Relaxed structures: amorphous SiO2/HfO2 with an oxide layer of 50% Ho and 50% Tc

Each slab has the added oxide between SiO2 below and HfO2 above. Learned potentials melted, quenched and relaxed it. DFT then relaxed only its middle, for up to 12 steps.

A slab (Hf24Ho4O116Si24Tc4), relaxed in r2SCAN:
172
Lattice="10.5 0 0 0 10.5 0 0 0 31" pbc="T T F"
O 7.251 0.693 5.386
O 0.292 7.362 5.417
O 4.544 0.043 5.47
O 1.915 9.595 5.541
O 9.718 9.804 5.502
O 3.735 7.748 5.611
O 0.119 4.393 5.834
O 5.562 2.706 5.86
Si 5.759 1.071 6.023
Si 0.486 8.895 5.986
Si 3.477 9.357 5.992
Si 8.717 0.44 6.118
O 9.642 1.796 6.116
O 4.323 5.068 6.116
Si 0.344 5.976 6.313
Si 3.5 6.407 6.573
Si 5.507 4.121 6.732
Si 10.071 3.192 6.829
O 1.92 6.02 6.791
O 6.832 5.11 6.863
O 9.479 6.137 7.243
O 5.866 0.78 7.619
O 8.721 3.647 7.593
O 0.529 8.757 7.62
O 3.595 9.379 7.62
O 8.28 10.356 7.589
Si 8.234 5.179 7.73
O 0.654 3.058 8.045
O 4.152 6.838 8
O 6.113 8.684 8.006
O 5.189 3.599 8.24
Si 6.819 10.139 8.273
Si 4.563 8.34 8.424
O 0.574 0.648 8.616
Si 0.458 9.596 8.992
O 7.91 5.907 9.136
Si 0.4 2.081 9.317
O 7.273 3.335 9.562
Si 5.687 3.473 9.79
O 9.585 9.339 9.787
O 6.823 10.302 9.886
O 9.409 2.032 9.954
O 4.325 8.404 9.989
O 1.644 9.183 10.011
O 1.367 2.412 10.581
Si 8.466 3.144 10.622
Si 8.572 5.897 10.612
O 5.334 4.764 10.701
O 9.35 4.487 10.771
O 5.376 2.253 10.878
O 9.698 6.999 10.905
Si 9.483 8.56 11.192
Si 6.797 9.879 11.453
O 7.362 6.138 11.632
Si 4.344 8.21 11.581
Si 1.718 9.376 11.62
O 8.014 8.86 11.739
O 2.122 0.383 12.023
O 7.693 2.994 12.037
Si 5.874 5.622 11.978
O 5.423 9.301 12.044
Si 1.313 1.779 12.079
O 4.792 6.787 12.103
Si 6.315 2.126 12.244
O 2.867 8.43 12.194
O 0.205 9.045 12.178
O 7.001 0.674 12.371
O 10.222 1.302 12.388
O 1.788 2.718 13.268
O 6.005 4.981 13.434
O 5.563 2.505 13.608
Tc 9.761 0.449 13.968
O 8.72 9.655 14.072
Si 5.473 3.893 14.518
O 0.729 10.471 14.6
O 9.077 1.689 14.944
O 3.936 4.271 14.866
O 9.373 5.826 14.877
Hf 2.361 3.129 15.13
O 3.334 6.997 15.192
O 3.431 1.774 15.832
O 6.387 3.783 15.844
O 1.064 4.64 16.102
O 6.368 0.383 16.318
O 0.87 1.975 16.265
Tc 9.96 5.342 16.369
Ho 7.537 1.943 16.662
Tc 3.872 7.34 16.734
O 4.056 9.039 16.854
O 8.84 4.21 17.038
O 5.375 6.512 17.054
O 0.526 9.913 17.109
Ho 4.571 0.718 17.31
O 9.964 6.696 17.413
Tc 0.645 0.968 17.681
O 2.666 6.815 17.861
O 9.451 1.58 17.988
O 5.88 2.386 18.084
Ho 6.237 4.58 18.124
O 2.347 1.271 18.182
O 7.498 5.818 19.543
O 4.782 5.533 19.553
O 4.396 0.499 19.677
O 0.512 0.601 19.683
O 7.682 3.259 19.67
O 7.549 8.421 19.706
O 0.806 8.456 19.654
O 0.693 3.064 19.789
O 0.815 5.853 19.803
Ho 9.454 7.212 19.818
O 4.212 8.193 19.771
O 7.67 0.718 19.888
O 4.132 3.031 19.892
Hf 2.347 7.253 20.044
Hf 5.968 1.944 20.164
Hf 2.439 2.019 20.21
Hf 9.355 1.983 20.154
Hf 5.976 7.237 20.177
Hf 4.241 4.543 21.3
Hf 0.669 4.552 21.284
Hf 7.727 4.624 21.291
Hf 4.22 9.74 21.289
Hf 0.659 9.751 21.279
Hf 7.692 9.76 21.29
O 2.431 8.686 21.541
O 9.45 8.705 21.456
O 5.998 3.445 21.56
O 9.409 3.436 21.558
O 2.421 3.489 21.618
O 5.932 8.663 21.639
O 2.462 0.696 21.692
O 9.387 5.942 21.672
O 2.643 6.004 21.654
O 5.905 0.675 21.786
O 9.497 0.725 21.754
O 6.006 5.987 21.784
O 0.718 4.816 23.418
O 4.218 4.814 23.416
O 7.715 4.816 23.419
O 0.72 10.067 23.415
O 4.216 10.063 23.417
O 7.715 10.066 23.414
O 0.718 2.093 23.611
O 4.217 2.09 23.611
O 7.717 2.092 23.61
O 0.717 7.341 23.609
O 4.217 7.338 23.611
O 7.716 7.341 23.61
Hf 2.466 0.976 23.902
Hf 5.966 0.976 23.901
Hf 9.467 0.978 23.898
Hf 2.466 6.225 23.899
Hf 5.966 6.225 23.902
Hf 9.466 6.227 23.902
Hf 0.718 3.561 25.002
Hf 4.218 3.56 25
Hf 7.717 3.561 25.001
Hf 0.718 8.811 24.998
Hf 4.217 8.809 25
Hf 7.717 8.812 24.997
O 2.467 2.411 25.428
O 5.968 2.411 25.427
O 9.467 2.413 25.426
O 2.468 4.852 25.372
O 5.965 4.852 25.374
O 9.467 4.855 25.374
O 2.466 7.661 25.424
O 5.967 7.661 25.426
O 9.467 7.664 25.425
O 2.466 10.102 25.374
O 5.968 10.102 25.373
O 9.466 10.104 25.367

A slab (Hf24Ho4O116Si24Tc4), relaxed in r2SCAN:
172
Lattice="10.5 0 0 0 10.5 0 0 0 31" pbc="T T F"
O 6.674 5.241 5.348
O 9.338 4.465 5.489
O 5.724 2.921 5.593
O 8.583 6.984 5.578
O 5.652 0.36 5.722
O 3.814 4.537 5.804
O 0.122 8.522 5.82
O 7.84 9.416 5.816
O 0.932 2.723 5.865
Si 5.435 4.437 6.047
Si 8.158 5.497 5.978
O 5.369 8.294 5.968
O 1.144 0.239 6.063
O 3.397 1.702 6.156
O 3.029 6.829 6.185
Si 9.041 8.372 6.234
Si 5.002 1.686 6.339
Si 0.051 3.935 6.443
Si 6.322 9.556 6.382
Si 1.845 1.586 6.565
O 1.177 5.092 6.665
O 2.973 9.179 6.71
Si 1.333 9.261 6.667
Si 2.759 5.348 6.766
Si 4.019 7.942 6.8
O 5.596 4.886 7.609
O 8.157 5.403 7.606
O 9.838 3.473 7.838
O 5.412 1.902 7.884
O 8.956 8.503 7.856
O 6.14 9.698 8
O 1.737 1.59 8.185
O 4.577 7.365 8.237
O 0.969 8.95 8.223
O 3.217 5.222 8.349
Si 8.679 4.283 8.656
Si 4.744 5.787 8.662
O 9.903 0.354 8.918
Si 9.995 9.21 8.869
O 7.448 3.324 9.114
Si 6.194 2.289 9.236
Si 0.815 1.149 9.476
Si 5.867 9.992 9.542
O 6.669 0.878 9.875
O 4.296 10.162 9.863
O 9.125 4.819 10.101
O 5.366 5.797 10.127
O 5.151 2.971 10.277
O 9.938 8.473 10.317
O 1.747 0.169 10.36
O 0.411 2.416 10.398
O 6.529 8.791 10.374
O 2.717 8.254 10.869
Si 3.042 9.816 10.868
Ho 1.202 6.849 11.033
O 1.416 4.753 11.308
Si 8.332 4.304 11.481
Si 0.693 3.404 11.703
Si 5.863 5.872 11.683
Si 5.601 3.117 11.837
O 7.262 3.09 11.799
O 7.474 5.626 11.796
Si 6.591 8.605 11.986
Si 9.63 8.754 12.006
O 9.598 3.693 12.282
O 5.629 7.326 12.327
O 8.111 8.318 12.35
O 5.158 4.587 12.386
O 3.484 10.336 12.361
O 9.86 10.289 12.355
O 0.119 7.637 12.585
O 5.06 1.922 12.712
O 6.096 9.98 12.662
O 1.125 2.514 12.969
Si 4.794 0.374 13.137
Ho 9.622 1.524 13.466
O 0.649 4.808 14.391
O 4.903 0.293 14.718
O 2.972 3.306 14.689
O 1.689 8.123 14.872
O 8.192 0.986 15.027
Tc 1.343 3.444 15.111
O 4.432 6.604 15.188
O 0.231 1.978 15.324
O 7.178 8.56 15.384
Hf 6.703 10.368 15.613
O 10.261 9.956 15.827
O 7.549 5.634 16.197
Tc 0.76 8.589 16.175
O 10.18 7.34 16.709
O 1.384 3.831 16.804
Tc 4.492 6.295 16.823
O 6.017 2.229 16.955
O 8.798 2.998 17.028
Hf 9.45 1.204 17.12
O 5.071 4.691 17.125
Ho 7.918 7.527 17.051
O 3.368 2.279 17.249
O 4.747 10.315 17.214
Hf 7.247 4.117 17.257
O 7.639 10.293 17.433
O 2.869 6.425 17.455
O 1.79 9.081 17.456
O 5.567 7.398 17.61
Tc 4.713 1.399 17.819
O 0.713 1.375 17.998
Hf 1.679 3.066 18.844
O 7.729 5 18.915
O 8.834 1.097 19.233
O 0.783 4.796 19.212
O 8.344 8.403 19.231
O 3.355 1.132 19.323
O 5.816 1.298 19.338
O 3.298 4.444 19.338
Hf 2.077 6.248 19.522
O 3.375 8.037 19.507
Hf 7.417 10.168 19.514
Ho 1.952 9.782 19.627
O 0.684 7.627 19.933
O 0.922 2.301 20.502
O 5.729 9.631 20.591
O 6.018 3.54 20.761
Hf 7.63 4.721 20.834
O 5.71 6.248 20.838
O 0.254 10.003 20.846
Hf 9.545 8.228 20.901
Hf 4.511 1.059 21.013
Hf 9.832 1.355 20.991
Hf 4.392 4.572 20.999
Hf 4.658 7.959 20.982
O 8.552 2.987 21.439
O 3.084 6.308 21.391
O 3.292 9.974 21.443
O 8.329 9.989 21.391
O 3.505 2.773 21.501
O 8.507 6.497 21.462
O 4.453 1.157 23.1
O 9.705 1.165 23.104
O 4.447 4.66 23.095
O 9.698 4.674 23.101
O 4.455 8.155 23.103
O 9.707 8.179 23.112
O 1.924 1.163 23.296
O 7.174 1.164 23.3
O 1.918 4.663 23.288
O 7.17 4.669 23.294
O 1.925 8.166 23.299
O 7.176 8.168 23.307
Hf 3.034 2.914 23.577
Hf 8.284 2.918 23.581
Hf 3.038 6.412 23.578
Hf 8.289 6.418 23.591
Hf 3.04 9.914 23.583
Hf 8.293 9.918 23.595
Hf 0.451 1.167 24.689
Hf 5.7 1.161 24.688
Hf 0.45 4.667 24.684
Hf 5.696 4.662 24.683
Hf 0.456 8.168 24.694
Hf 5.701 8.161 24.691
O 1.594 2.917 25.106
O 4.399 2.913 25.053
O 6.841 2.915 25.106
O 9.65 2.926 25.055
O 1.6 6.413 25.105
O 4.403 6.406 25.056
O 6.846 6.411 25.115
O 9.658 6.422 25.064
O 1.599 9.918 25.112
O 4.404 9.91 25.061
O 6.846 9.915 25.117
O 9.656 9.926 25.075

A slab (Hf24Ho4O116Si24Tc4), relaxed in r2SCAN:
172
Lattice="10.5 0 0 0 10.5 0 0 0 31" pbc="T T F"
O 9.456 5.36 5.419
O 6.75 5.894 5.44
O 4.896 7.964 5.415
O 4.37 0.25 5.715
O 0.571 7.324 5.715
O 1.628 4.806 5.801
O 2.514 9.02 5.816
O 4.18 5.397 5.873
Si 5.356 6.507 6.034
Si 4.083 9.208 6.139
O 6.089 2.103 6.182
O 3.513 2.834 6.16
Si 8.049 5.33 6.245
Si 0.357 5.767 6.154
O 0.042 10.028 6.169
Si 1.043 8.726 6.375
Si 4.574 1.642 6.533
Si 3.06 4.377 6.473
O 7.927 3.803 6.754
O 8.487 1.21 6.951
Si 7.349 2.369 7.162
Si 9.803 0.37 7.373
O 8.207 6.273 7.566
O 5.62 6.753 7.616
O 4.476 9.098 7.72
O 0.142 5.611 7.775
O 1.114 8.47 7.968
O 4.504 1.344 8.138
O 0.369 1.413 8.078
O 2.906 4.525 8.097
O 9.441 9.755 8.502
Si 4.758 7.742 8.554
O 6.78 2.412 8.698
Si 9.351 6.058 8.68
O 3.315 7.041 8.72
Si 0.017 8.71 9.125
Si 3.098 5.559 9.332
Si 5.473 1.723 9.364
O 9.663 7.395 9.504
Si 0.409 1.632 9.747
O 8.848 4.969 9.752
O 5.539 7.922 9.943
O 5.735 0.24 9.994
O 0.263 3.212 10.072
O 1.867 1.104 10.333
O 4.331 5.23 10.254
O 1.78 5.647 10.311
O 0.92 8.997 10.43
O 9.628 1.012 10.619
O 5.072 2.679 10.567
Si 9.627 4.076 10.838
O 3.43 8.219 11.392
O 8.481 3.167 11.544
Si 5.049 7.925 11.493
Si 5.707 0.238 11.598
Ho 5.609 4.437 11.641
Si 1.888 8.601 11.666
Si 2.56 0.862 11.801
Si 1.293 5.739 11.839
Si 8.648 1.548 11.859
O 10.349 5.023 11.946
O 7.097 1.009 12.006
O 4.172 0.776 12.073
O 5.746 9.237 12.194
O 5.484 6.618 12.3
O 1.259 7.269 12.381
O 2.009 2.29 12.5
O 1.926 10.025 12.487
O 8.154 7.098 12.638
O 2.301 4.805 12.792
O 9.362 1.33 13.266
O 4.479 3.409 13.599
O 6.788 4.821 13.621
Tc 2.76 3.333 13.803
Tc 7.301 6.474 13.935
O 6.177 7.634 14.733
O 2.762 1.932 14.831
O 6.745 0.549 14.891
O 8.588 8.876 15
Ho 8.901 0.692 15.19
O 2.107 4.287 15.249
O 8.425 6.197 15.161
O 0.481 7.368 15.524
Ho 4.989 1.696 15.564
O 3.931 6.817 15.693
Hf 6.167 9.343 15.875
O 4.499 10.225 15.969
Tc 9.824 8.387 16.169
O 0.035 9.938 16.376
O 4.156 3.454 16.734
Si 2.642 4.013 16.831
O 8.667 1.933 16.974
O 7.52 10.078 17.194
Tc 3.908 6.869 17.352
O 6.055 1.799 17.484
O 1.765 2.966 17.641
O 2.55 5.465 17.561
Si 7.515 1.118 17.746
O 9.21 7.783 17.665
O 5.316 8.154 17.67
O 2.56 8.019 17.764
O 5.016 5.6 17.919
Ho 5.34 3.433 18.743
O 7.725 1.238 19.37
O 7.39 3.921 19.456
O 0.226 9.257 19.537
O 0.193 1.505 19.613
O 3.726 2.057 19.573
Hf 1.762 2.785 19.635
O 0.115 4.044 19.584
O 7.363 6.695 19.593
O 0.304 6.76 19.601
O 3.811 7.109 19.679
Hf 5.772 7.998 19.73
Hf 1.874 8.056 19.75
O 7.384 9.184 19.694
Hf 9.077 8.069 19.929
Hf 9.022 2.875 19.962
O 5.277 4.49 20.744
O 5.222 9.712 20.681
O 2.254 4.444 20.801
O 2.324 9.74 20.8
Hf 7.216 5.32 21.023
Hf 0.34 0.158 21.06
Hf 7.288 0.196 21.087
Hf 3.88 0.68 21.07
Hf 0.264 5.435 21.075
Hf 3.786 5.705 21.166
O 8.982 4.31 21.429
O 9.088 9.578 21.392
O 1.982 1.66 21.54
O 5.675 1.554 21.592
O 8.955 1.605 21.571
O 9.095 6.828 21.551
O 1.986 6.927 21.557
O 5.615 6.913 21.558
O 7.301 0.45 23.213
O 0.301 0.452 23.208
O 3.811 0.452 23.21
O 0.301 5.702 23.209
O 3.808 5.703 23.211
O 7.301 5.699 23.212
O 0.3 2.975 23.401
O 3.803 2.977 23.403
O 7.3 2.975 23.409
O 0.302 8.226 23.401
O 3.805 8.227 23.404
O 7.303 8.225 23.406
Hf 2.053 1.863 23.692
Hf 5.551 1.859 23.698
Hf 9.05 1.86 23.695
Hf 2.053 7.112 23.692
Hf 5.554 7.11 23.696
Hf 9.052 7.111 23.694
Hf 0.302 4.446 24.79
Hf 3.803 4.446 24.793
Hf 7.301 4.446 24.796
Hf 0.304 9.696 24.791
Hf 3.806 9.696 24.793
Hf 7.304 9.695 24.795
O 2.054 0.489 25.161
O 5.553 0.486 25.171
O 9.053 0.488 25.168
O 2.05 3.299 25.216
O 5.549 3.296 25.223
O 9.053 3.298 25.22
O 2.051 5.739 25.162
O 5.552 5.736 25.169
O 9.05 5.738 25.167
O 2.053 8.549 25.218
O 5.554 8.545 25.222
O 9.055 8.548 25.218

A slab (Hf24Ho4O116Si24Tc4), relaxed in r2SCAN:
172
Lattice="10.5 0 0 0 10.5 0 0 0 31" pbc="T T F"
O 3.771 7.743 5.356
O 9.585 5.311 5.459
O 9.933 0.17 5.634
O 9.465 2.635 5.582
O 1.26 6.575 5.633
O 5.697 9.625 5.636
O 1.648 9.165 5.733
O 7.476 1.032 5.997
O 9.752 8.157 6.012
O 6.062 6.858 6.127
Si 2.315 7.725 6.052
Si 5.131 8.196 6.143
Si 10.224 6.617 6.197
O 4.958 1.707 6.333
Si 0.182 9.459 6.349
Si 9.016 1.282 6.35
Si 9.757 3.975 6.387
Si 6.038 0.501 6.459
O 5.662 4.224 6.701
O 0.708 3.971 7.104
Si 4.71 3.021 7.271
O 3.136 3.356 7.299
Si 5.891 5.716 7.301
O 8.655 4.036 7.576
O 2.402 7.455 7.662
O 4.741 8.423 7.713
O 9.818 6.382 7.769
O 0.458 9.829 7.925
O 6.136 0.165 8.019
O 9.345 1.273 7.971
Si 1.774 3.389 8.169
O 4.539 5.926 8.192
O 7.151 5.95 8.29
Si 8.667 5.42 8.41
Si 3.788 7.325 8.469
O 1.317 1.88 8.6
Si 0.189 0.711 8.759
O 5.104 2.772 8.815
O 2.087 4.409 9.357
Si 5.762 0.086 9.585
O 4.19 10.142 9.8
O 9.088 5.195 9.959
O 3.607 7.609 10.037
O 0.086 0.301 10.314
Si 4.923 2.619 10.408
O 9.175 7.812 10.391
O 6.7 9.55 10.44
O 5.961 1.38 10.563
O 0.939 6.325 10.654
Si 1.726 4.926 10.834
Si 9.836 6.35 10.793
Si 3.608 9.028 10.834
O 3.473 2.301 11.005
O 5.449 3.958 11.216
O 2.102 9.322 11.342
O 0.825 3.86 11.608
O 3.086 5.153 11.731
Si 0.712 10.154 11.683
Si 8.967 8.098 12
O 4.752 8.894 12.027
Si 6.328 9.36 12.014
Si 4.528 4.706 12.308
O 9.463 6.568 12.396
O 10.034 9.244 12.4
O 7.439 8.266 12.53
Ho 2.092 2.548 12.553
O 1.095 0.78 12.733
O 6.548 0.051 13.107
O 5.238 5.857 13.148
O 4.08 3.536 13.473
O 4.625 1.132 14.415
O 1.229 4.801 14.378
Si 5.838 0.025 14.584
O 5.174 9.078 14.732
Si 4.347 2.641 14.793
Ho 5.258 7.046 14.815
O 8.278 6.764 14.999
O 3.103 6.599 15.44
O 5.651 3.206 15.623
O 3.02 2.848 15.67
Tc 1.57 5.799 15.68
O 6.745 0.361 15.892
O 0.308 6.899 15.897
O 6.092 5.61 16.384
Tc 8.276 7.518 16.506
O 6.695 8.196 16.7
O 3.74 10.233 16.656
O 9.176 8.974 16.765
O 1.65 4.83 17.15
Tc 5.747 4.112 17.198
O 1.623 8.863 17.505
Hf 2.722 3.078 17.643
Ho 7.423 10.173 17.764
O 1.22 1.9 17.933
O 4.637 2.384 17.889
O 7.208 3.676 17.896
O 8.458 6.48 17.884
Tc 3.173 9.337 17.942
O 4.412 4.784 18.131
O 4.341 7.995 18.061
O 3.309 0.143 19.213
O 6.418 0.74 19.441
O 9.364 0.605 19.489
O 6.974 8.723 19.489
Hf 0.601 1.841 19.8
O 2.736 2.857 19.798
O 9.553 3.128 19.839
O 2.553 5.692 19.814
O 9.816 8.312 19.848
O 9.835 5.82 19.901
O 6.199 6.121 19.887
O 2.588 8.194 19.853
Hf 4.654 1.878 20.026
Hf 4.267 6.858 19.997
O 6.237 3.164 20.105
Hf 8.094 7.013 20.078
Hf 7.93 1.897 20.302
Hf 0.941 6.986 20.353
O 0.921 0.312 21.058
Hf 6.343 9.623 21.223
Ho 2.81 9.725 21.345
Hf 9.716 9.677 21.283
O 4.722 0.387 21.386
Hf 2.658 4.303 21.369
Hf 9.736 4.455 21.413
Hf 6.194 4.635 21.444
O 4.696 8.235 21.514
O 7.967 0.359 21.626
O 4.356 5.541 21.568
O 7.989 5.594 21.593
O 0.922 3.012 21.685
O 4.371 3.023 21.801
O 0.996 5.564 21.804
O 7.986 8.263 21.796
O 8.03 3.089 21.911
O 0.891 8.319 21.883
O 2.72 4.172 23.486
O 6.226 4.171 23.48
O 9.725 4.172 23.483
O 2.725 9.422 23.496
O 6.227 9.423 23.496
O 9.729 9.425 23.497
O 2.725 1.645 23.683
O 6.225 1.643 23.682
O 9.725 1.644 23.69
O 2.727 6.896 23.684
O 6.226 6.897 23.679
O 9.726 6.899 23.684
Hf 0.974 2.762 23.972
Hf 4.475 2.761 23.966
Hf 7.975 2.759 23.968
Hf 0.976 8.015 23.978
Hf 4.477 8.014 23.977
Hf 7.976 8.014 23.976
Hf 2.725 0.179 25.079
Hf 6.224 0.178 25.079
Hf 9.725 0.176 25.083
Hf 2.725 5.425 25.07
Hf 6.225 5.424 25.064
Hf 9.723 5.423 25.068
O 0.971 4.132 25.443
O 4.476 4.132 25.435
O 7.974 4.13 25.437
O 4.475 9.384 25.45
O 0.976 1.327 25.504
O 4.475 1.328 25.5
O 7.972 1.325 25.504
O 0.975 6.572 25.498
O 4.477 6.572 25.498
O 7.973 6.571 25.497
O 0.978 9.384 25.453
O 7.977 9.382 25.452

A slab (Hf24Ho4O116Si24Tc4), relaxed in r2SCAN:
172
Lattice="10.5 0 0 0 10.5 0 0 0 31" pbc="T T F"
O 0.125 0.099 5.266
O 0.422 7.996 5.324
O 2.744 9.601 5.473
O 8.546 9.056 5.57
O 8.246 1.367 5.691
Si 1.164 9.407 5.732
O 8.871 6.288 5.833
O 7.656 3.997 5.875
Si 9.131 0.048 5.973
Si 9.46 7.758 6.054
O 4.395 0.877 6.423
O 6.388 6.367 6.41
O 4.925 8.612 6.488
Si 7.702 5.45 6.609
Si 7.792 2.586 6.68
Si 3.871 9.848 6.658
O 3.899 6.18 7.131
O 3.931 3.467 7.234
Si 5.206 7.167 7.171
O 6.352 2.299 7.334
O 1.158 9.436 7.344
Si 4.771 2.083 7.466
O 9.299 10.493 7.603
O 9.624 7.905 7.689
O 8.867 2.793 7.892
Si 3.706 4.853 8.066
Si 10.282 9.322 8.15
O 7.91 5.144 8.215
O 3.472 9.816 8.246
O 5.641 7.363 8.736
O 2.251 5.004 8.765
O 4.45 1.598 8.979
Si 8.786 3.986 9.003
O 10.208 4.654 9.424
O 4.722 5.048 9.355
Si 3.813 0.213 9.524
O 1.498 2.744 9.621
Si 1.248 4.335 9.8
O 10.287 9.134 9.762
Si 5.351 6.411 10.003
O 8.176 3.255 10.327
O 2.486 0.459 10.407
O 4.826 9.877 10.447
O 6.771 6.049 10.68
Si 1.84 1.844 10.918
O 4.423 7.338 11.029
Si 9.452 8.919 11.14
O 8.186 9.967 11.074
O 1.719 4.817 11.296
O 8.783 7.481 11.605
Si 4.741 8.813 11.64
O 0.455 1.674 11.688
O 2.959 2.617 11.831
Si 8.18 3.427 11.943
Si 7.791 6.232 11.929
O 8.775 4.941 12.144
O 4.315 4.885 12.249
Si 2.813 4.177 12.342
O 6.212 8.698 12.319
O 10.408 9.422 12.331
Si 7.137 10.038 12.301
O 6.181 0.784 12.386
O 6.59 3.569 12.432
O 3.699 9.439 12.812
O 8.687 2.252 12.947
Si 5.667 4.754 13.147
Hf 10.257 0.66 13.193
O 6.712 6.027 13.194
O 1.844 7.507 13.481
O 8.141 10.028 13.632
O 1.685 0.507 13.793
Si 3.213 0.119 13.938
O 2.383 4.229 13.877
O 4.527 7.118 13.934
Ho 6.298 1.969 14.067
O 4.131 1.361 14.406
O 5.284 3.985 14.545
Tc 3.116 7.794 14.511
O 3.306 9.499 15.222
O 9.703 0.385 15.305
Si 8.179 10.219 15.285
Ho 3.326 3.278 15.493
O 6.979 0.7 15.679
O 1.034 2.286 15.855
O 2.801 6.948 15.992
O 8.112 8.802 16.037
O 0.69 5.26 16.273
Tc 0.064 1.416 16.979
O 8.986 1.962 17.15
O 8.695 5.976 17.171
O 3.92 4.672 17.309
O 5.735 6.974 17.297
O 3.61 1.996 17.41
O 0.623 10.302 17.509
Tc 10.412 5.992 17.558
Hf 7.505 7.76 17.57
O 10.387 7.828 17.631
Hf 3.863 6.696 17.809
Ho 4.659 0.108 18.148
O 3.2 8.773 18.318
O 1.802 6.551 18.41
O 6.493 9.292 18.413
O 0.655 2.166 18.491
Hf 4.159 3.344 18.773
O 5.719 1.937 18.865
O 10.49 4.986 18.949
Hf 1.263 8.741 18.879
O 8.287 7.717 19.531
O 3.956 6.043 19.715
O 2.429 3.652 19.84
O 3.324 0.891 19.855
O 8.311 3.503 19.98
O 7.846 0.445 20.27
Hf 1.531 1.803 20.259
O 0.507 10.391 20.263
Hf 6.828 2.366 20.444
Hf 1.845 5.68 20.367
Hf 6.954 8.98 20.372
O 5.061 9.958 20.406
O 5.45 3.98 20.54
O 0.928 7.602 20.53
O 5.95 7.407 21.104
Hf 4.948 5.766 21.422
Hf 9.375 0.43 21.549
O 0.098 2.166 21.549
O 0.267 5.212 21.493
Ho 9.467 7.108 21.479
Tc 4.078 0.384 21.617
Hf 9.327 3.859 21.646
O 5.456 1.427 21.938
O 2.797 1.677 22.015
O 3.025 5.648 22.021
O 8.43 9.077 21.98
O 8.146 5.455 22.104
O 3.177 9.431 22.064
O 8.149 2.076 22.155
O 4.213 0.269 23.736
O 9.465 0.271 23.748
O 4.213 3.776 23.741
O 9.464 3.773 23.749
O 4.213 7.269 23.738
O 9.466 7.267 23.748
O 1.686 0.269 23.934
O 6.938 0.27 23.938
O 1.684 3.773 23.929
O 6.939 3.771 23.939
O 1.683 7.267 23.935
O 6.937 7.271 23.941
Hf 2.802 2.022 24.216
Hf 8.055 2.02 24.229
Hf 2.804 5.52 24.221
Hf 8.055 5.522 24.232
Hf 2.801 9.018 24.218
Hf 8.053 9.021 24.23
Hf 0.22 0.269 25.329
Hf 5.463 0.269 25.323
Hf 0.221 3.769 25.33
Hf 5.467 3.771 25.326
Hf 0.218 7.268 25.333
Hf 5.463 7.27 25.327
O 1.368 2.022 25.746
O 4.17 2.021 25.691
O 9.425 2.02 25.703
O 4.169 5.529 25.7
O 9.422 5.526 25.709
O 4.17 9.022 25.691
O 9.426 9.022 25.702
O 6.612 2.02 25.75
O 1.367 5.515 25.753
O 6.611 5.519 25.754
O 1.368 9.017 25.752
O 6.612 9.021 25.754
